Relaxed crystal structures

CsCu2P (I41/amd), relaxed in r2SCAN+rVV10:
{"group": "I4_1/amd", "origin": 2, "cell": {"a": 5.62, "c": 13.371}, "sites": [["Cs", "4a", 0, 0.75, 0.125], ["Cu", "8d", 0, 0, 0.5], ["P", "4b", 0, 0.25, 0.375]]}
